Relaxed structures from a DFT study of a free-standing (101) film of 2 cation layers cut from anatase (I41/amd) TiO2; bare

They can include metastable forms, forms that only their symmetry keeps from distorting, and reference structures, such as a clean host or a free molecule. Many lattices were held, and may come from another functional. Learned potentials proposed many of the starting structures, and made any amorphous part.

A film (8 O and 4 Ti atoms), relaxed in r2SCAN+rVV10:
12
Lattice="3.7747 0 0 1.8873 5.1251 0 0 0 19.8" pbc="T T F"
O 3.774 3.146 7.003
O 3.774 0.067 7.709
Ti 3.774 4.699 7.953
O 1.887 1.552 8.365
Ti 3.775 1.934 8.362
O 3.775 3.699 9.424
O 3.775 1.387 10.376
Ti 3.776 3.152 11.438
O 1.888 3.534 11.436
Ti 3.775 0.386 11.847
O 3.775 5.018 12.091
O 3.776 1.939 12.797
